Relaxed structures from a DFT study of gaseous WCl5(SMe); name: pentachloro(methanethiolato)tungsten

They can include metastable forms and fragments. An ion may have rearranged or come apart. Learned potentials proposed many of the starting structures.

The neutral form of WCl5(SMe) (1 C, 5 Cl, 3 H, 1 S and 1 W atoms, singlet), relaxed in ωB97X-D3(BJ):
11
pbc="F F F"
W 0.855 -0.516 0.868
Cl 1.603 0.875 -0.771
Cl 1.542 1.075 2.363
Cl -0.257 -1.572 2.539
Cl 2.836 -1.617 1.265
Cl 0.557 -2.168 -0.72
C -1.433 0.841 -1.246
S -1.295 0.214 0.432
H -0.87 1.766 -1.356
H -1.046 0.089 -1.935
H -2.491 1.013 -1.438

The cation of WCl5(SMe) (1 C, 5 Cl, 3 H, 1 S and 1 W atoms, charge +1, doublet), relaxed in ωB97X-D3(BJ):
11
pbc="F F F"
W 1.048 -0.163 1.242
Cl 1.587 1.174 -0.508
Cl 1.759 1.414 2.613
Cl -0.407 -0.865 2.835
Cl 2.672 -1.616 1.319
Cl -0.201 -2.007 -0.371
C -1.284 0.467 -1.574
S -1.19 -0.301 0.035
H -1.543 1.511 -1.372
H -0.341 0.406 -2.109
H -2.1 -0.019 -2.111

The anion of WCl5(SMe) (1 C, 5 Cl, 3 H, 1 S and 1 W atoms, charge -1, doublet), relaxed in ωB97X-D3(BJ):
11
pbc="F F F"
W 0.753 -0.319 0.971
Cl 1.82 0.976 -0.664
Cl 1.095 1.411 2.494
Cl -0.279 -1.587 2.638
Cl 2.853 -1.248 1.611
Cl 0.554 -2.082 -0.558
C -1.362 0.58 -1.444
S -1.327 0.472 0.355
H -0.624 1.306 -1.785
H -1.12 -0.394 -1.868
H -2.363 0.886 -1.749

The neutral form of WCl4(SMe) (1 C, 4 Cl, 3 H, 1 S and 1 W atoms, doublet), relaxed in ωB97X-D3(BJ):
10
pbc="F F F"
W 0.095 0.87 1.177
Cl 1.532 0.034 2.69
Cl -1.62 0.75 2.709
Cl -0.478 2.984 0.672
Cl 1.806 0.976 -0.373
C -0.188 -1.155 -1.501
S -1.03 -0.682 0.03
H -0.823 -1.909 -1.968
H -0.084 -0.294 -2.157
H 0.791 -1.573 -1.28

The cation of WCl4(SMe) (1 C, 4 Cl, 3 H, 1 S and 1 W atoms, charge +1, singlet), relaxed in ωB97X-D3(BJ):
10
pbc="F F F"
W 0.117 0.893 1.211
Cl 1.544 0.233 2.753
Cl -1.636 0.629 2.563
Cl -0.342 3.017 0.848
Cl 1.688 0.878 -0.371
C -0.191 -1.16 -1.53
S -0.989 -0.674 0.014
H -0.863 -1.906 -1.956
H -0.11 -0.306 -2.2
H 0.781 -1.604 -1.331

The anion of WCl4(SMe) (1 C, 4 Cl, 3 H, 1 S and 1 W atoms, charge -1, triplet), relaxed in ωB97X-D3(BJ):
10
pbc="F F F"
W 0.075 0.85 1.168
Cl 1.582 0.117 2.747
Cl -1.692 0.741 2.773
Cl -0.427 3.055 0.732
Cl 1.861 0.975 -0.432
C -0.205 -1.18 -1.52
S -1.075 -0.734 0.009
H -0.809 -1.94 -2.02
H -0.093 -0.309 -2.162
H 0.783 -1.576 -1.294
